Relaxed surfaces of K2Mg2Zn15 (R-3m)

Miller indices refer to the conventional cell with roughly a = 9.2 Å, c = 13.4 Å. A slab's termination, or an adsorbate's site, needn't be the most stable one. Unless it was free, the lattice is the bulk crystal's, which may come from another functional.

A (10-11) slab (8 K, 8 Mg and 60 Zn atoms), relaxed in r2SCAN:
76
Lattice="6.9438 0 0 1.4319 13.8135 0 0 0 29.313" pbc="T T F"
K 5.352 4.876 7.901
K 6.148 11.738 7.852
Zn 1.087 7.264 8.1
Zn 1.921 5.006 8.935
Zn 5.906 8.357 8.934
Zn 4.987 1.547 9.017
Zn 2.874 11.806 9.013
Zn 3.332 7.459 9.25
Zn 1.582 9.471 9.23
Zn 2.455 0.444 9.302
Zn 0.6 2.344 9.324
Zn 3.118 2.971 9.988
Zn 4.162 9.891 10.138
Mg 8.103 13.569 10.197
Mg 7.283 6.575 10.566
Zn 3.351 5.483 11.148
Zn 5.704 2.857 11.195
Zn 6.597 9.642 11.189
Zn 4.174 0.674 11.318
Zn 1.074 4.048 11.308
Zn 4.878 7.609 11.321
Zn 1.86 11.014 11.295
Zn 4.124 12.382 11.257
Mg 1.498 1.36 11.898
Mg 2.272 8.304 11.872
Zn 6.599 12.176 12.247
Zn 5.765 5.232 12.385
Zn 5.838 0.852 13.215
Zn 1.436 5.723 13.217
Zn 6.573 7.748 13.236
Zn 2.162 12.639 13.232
K 3.576 3.239 13.597
Zn 7.064 3.253 13.621
Zn 3.947 6.692 13.607
Zn 7.816 10.135 13.588
K 4.357 10.179 13.636
Zn 4.663 13.647 13.625
Zn 1.045 0.975 14.661
Zn 1.819 7.868 14.652
Zn 5.861 2.152 15.706
Zn 2.743 5.59 15.692
K 6.232 5.605 15.716
Zn 6.577 9.01 15.688
Zn 3.423 12.522 15.725
K 6.882 12.478 15.677
Zn 3.235 1.095 16.077
Zn 1.428 3.12 16.096
Zn 3.97 7.992 16.098
Zn 2.134 10.018 16.081
Zn 4.042 3.612 16.928
Zn 4.64 10.481 17.066
Mg 0.591 0.54 17.441
Mg 1.366 7.483 17.415
Zn 4.93 1.235 17.992
Zn 1.79 4.796 18.005
Zn 5.634 8.17 17.995
Zn 2.436 11.643 18.018
Zn 4.104 5.987 18.118
Zn 7.115 10.275 18.056
Zn 4.642 13.015 18.124
Zn 6.456 3.361 18.165
Mg 2.524 2.269 18.747
Mg 3.137 9.088 19.116
Zn 7.077 12.766 19.175
Zn 6.69 5.872 19.325
Zn 2.264 6.499 19.99
Zn 7.353 8.4 20.012
Zn 6.476 1.385 20.063
Zn 2.714 13.186 20.083
Zn 4.821 7.296 20.297
Zn 1.421 10.851 20.3
Zn 3.902 0.487 20.379
Zn 0.943 3.838 20.378
Zn 1.777 1.58 21.213
K 4.456 3.967 21.412
K 5.091 10.919 21.461

A (10-11) slab (4 K, 4 Mg and 30 Zn atoms), relaxed in r2SCAN with the first 13 atoms held:
38
Lattice="6.9438 0 0 -0.7159 6.9068 0 0 0 28.2852" pbc="T T F"
Zn 1.103 0.834 12.198
Zn 5.512 5.724 12.198
Zn -0.158 3.261 12.572
K 3.292 3.293 12.601
Zn 2.968 6.728 12.572
Zn 5.87 0.968 13.629
Zn 1.112 2.115 14.686
K 0.788 5.551 14.657
Zn 4.238 5.583 14.686
Zn 3.693 1.103 15.059
Zn 5.512 3.119 15.059
Zn 2.968 3.585 16.024
Mg 6.408 0.483 16.331
K 1.552 4.862 6.919
Zn 1.898 1.546 7.958
Zn 4.886 4.859 7.958
Zn 4.494 0.432 8.28
Zn 6.261 2.392 8.28
Zn 3.709 2.917 9.08
Mg -0.479 6.693 9.186
Zn 1.158 2.785 10.197
Zn 3.577 5.468 10.197
Zn 2.756 0.666 10.266
Zn 5.85 4.097 10.266
Mg 5.417 1.377 10.887
Zn 1.076 5.291 11.194
Zn 2.05 1.197 17.003
Zn 5.248 4.744 17.003
Zn 0.523 3.298 17.12
Zn 3.002 6.047 17.12
Mg 4.52 2.186 17.737
Zn 0.527 5.786 18.244
Zn 0.468 1.365 19.03
Zn 4.919 6.301 19.03
Zn 3.055 0.455 19.362
Zn 6.09 3.821 19.362
Zn 5.194 1.578 20.241
K 2.569 3.945 20.422

A (01-12) slab (4 K, 4 Mg and 30 Zn atoms), relaxed in r2SCAN:
38
Lattice="6.9438 0 0 0 9.2999 0 0 0 25.7739" pbc="T T F"
K 4.227 9.283 7.88
Zn 6.819 2.342 8.261
Mg 0.289 4.934 8.921
Zn 0.825 0.08 9.007
Zn 4.634 3.346 9.002
Zn 4.519 6.072 9.131
Zn 2.118 2.4 9.282
Zn 2.033 7.166 9.494
Zn 6.345 7.459 10.199
Zn 2.776 4.687 10.27
Zn 6.054 1.551 10.491
Mg 5.499 4.592 11.343
Zn 3.638 2.261 11.382
Zn 3.705 6.949 11.496
Zn 1.076 3.208 11.658
Zn 1.085 5.954 11.717
Zn 4.861 9.185 11.965
K 1.511 9.251 12.013
Zn 5.936 6.936 12.83
Zn 5.804 2.286 12.944
Zn 6.879 4.535 13.809
K 3.285 4.601 13.761
Zn 3.711 1.304 14.057
Zn 3.72 7.858 14.116
Zn 1.091 2.299 14.278
Zn 1.158 6.911 14.392
Mg 6.24 9.242 14.431
Zn 5.686 6.201 15.283
Zn 2.02 0.037 15.504
Zn 5.394 2.809 15.575
Zn 2.763 2.516 16.28
Zn 2.678 7.05 16.492
Zn 0.277 1.422 16.643
Zn 3.97 4.73 16.766
Zn 0.162 7.996 16.772
Mg 4.507 0.284 16.853
Zn 4.921 6.992 17.513
K 0.569 4.633 17.894

A (11-23) slab (8 K, 8 Mg and 60 Zn atoms), relaxed in r2SCAN with the first 27 atoms held:
76
Lattice="6.9438 0 0 -0.7159 14.8553 0 0 0 28.8857" pbc="T T F"
Zn 1.828 3.606 12.707
K 1.504 11.014 12.679
Zn 4.954 11.029 12.72
Zn 2.756 6.122 12.844
Zn 5.87 13.55 12.844
Zn 0.558 1.216 12.969
K 4.008 1.231 13.009
Zn 3.684 8.638 12.981
Zn 6.228 3.572 13.778
Zn 1.103 7.91 13.778
Mg 5.331 6.498 13.871
Zn 3.693 13.007 14.174
Zn 1.112 14.077 14.312
Zn 5.87 9.183 14.443
Zn 3.684 4.289 14.573
Zn 1.103 5.36 14.711
Mg -0.535 11.869 15.015
Zn 3.693 10.457 15.108
Zn 5.512 14.795 15.108
K 1.504 2.281 15.876
Zn 4.954 2.295 15.917
Zn 1.112 9.728 15.904
Zn 5.87 4.817 16.041
Zn 2.04 12.244 16.041
Zn -0.158 7.338 16.166
K 3.292 7.353 16.206
Zn 2.968 14.761 16.178
Zn 5.128 0.838 8.063
Mg 0.229 14.465 8.102
Zn 2.654 1.809 8.243
Zn -0.235 11.772 8.262
K 2.254 5.228 8.703
Zn 0.145 2.306 8.75
Zn 4.639 13.194 8.798
K 3.939 9.698 8.884
Zn 5.687 5.038 9.631
Zn 1.782 12.328 9.598
Zn 4.511 2.739 9.705
Zn -0.322 7.432 9.711
Zn 2.72 14.73 9.703
Zn 0.443 9.856 9.766
Mg 6.212 0.323 10.624
Zn 1.921 1.904 10.706
Zn 6.119 12.122 10.713
Zn 4.429 6.941 11.046
Zn 1.846 8.006 11.123
Zn 6.587 3.065 11.241
Zn 3.686 12.97 11.367
Zn 1.099 14.075 11.553
Mg 0.283 5.731 11.79
Zn 4.348 4.361 11.864
Zn 6.163 8.726 11.926
Zn 5.593 9.652 16.953
Mg 4.51 12.641 17.106
Zn 0.476 14.011 17.06
Zn 3.757 4.277 17.314
Zn 1.089 5.384 17.45
Zn 5.899 0.439 17.617
Zn 2.891 10.405 17.76
Zn 0.341 11.462 17.847
Zn 3.629 1.594 18.158
Mg 6.349 3.14 18.201
Zn 5.529 6.161 18.424
Zn 4.218 8.455 18.968
Zn 1.068 0.74 19.221
Zn 2.216 3.659 19.156
Zn 3.024 6.137 19.175
Zn 5.078 10.91 19.157
Zn 6.02 13.335 19.288
K 0.704 8.624 19.887
Zn 0.339 5.163 19.957
Zn 5.467 1.136 20.113
K 2.546 13.123 20.227
Mg 4.72 4.011 20.512
Zn 2.98 1.727 20.624
Zn 0.456 2.696 20.767

A (0001) slab (6 K, 6 Mg and 45 Zn atoms), relaxed in r2SCAN with the first 19 atoms held:
57
Lattice="9.2999 0 0 -4.65 8.054 0 0 0 27.5821" pbc="T T F"
K 0 5.369 12.183
Zn 2.716 0 12.41
Zn 6.584 0 12.41
Zn -1.358 2.352 12.41
Zn 1.358 2.352 12.41
Zn -3.292 5.702 12.41
Zn 3.292 5.702 12.41
K 4.65 2.685 12.637
Mg 0 0 13.824
Zn -2.316 4.032 14.432
Zn 2.316 4.032 14.432
Zn 0 8.043 14.432
Zn 0 2.685 14.612
Zn -2.325 6.712 14.612
Zn 2.325 6.712 14.612
Zn 2.316 1.337 14.791
Zn 6.984 1.337 14.791
Zn 4.65 5.38 14.791
Mg 0 5.369 15.399
K 0 0 7.157
K 0 5.369 7.19
Zn 3.356 0.332 8.194
Zn 5.944 0.332 8.194
Zn 1.965 2.74 8.194
Zn 7.335 2.74 8.194
Zn 3.26 4.982 8.194
Zn 6.04 4.982 8.194
Mg 4.65 2.685 8.993
Zn 0 2.746 9.947
Zn -2.272 6.681 9.947
Zn 2.272 6.681 9.947
Zn 2.361 1.363 10.308
Zn 6.939 1.363 10.308
Zn 4.65 5.328 10.308
Zn 4.65 0.023 10.546
Zn 2.345 4.015 10.546
Zn 6.955 4.015 10.546
Mg 0 0 10.89
K 4.65 2.685 16.672
Zn -1.36 3.053 16.769
Zn 1.36 3.053 16.769
Zn -2.686 5.349 16.769
Zn 2.686 5.349 16.769
Zn -1.326 7.705 16.769
Zn 1.326 7.705 16.769
K 0 0 17.07
Mg 0 5.369 18.729
Zn 2.355 1.36 18.844
Zn 6.945 1.36 18.844
Zn 4.65 5.334 18.844
Zn 4.65 0.066 19.02
Zn 0 2.614 19.045
Zn 2.382 3.994 19.02
Zn 6.918 3.994 19.02
Zn -2.386 6.747 19.045
Zn 2.386 6.747 19.045
Mg 4.65 2.685 19.948
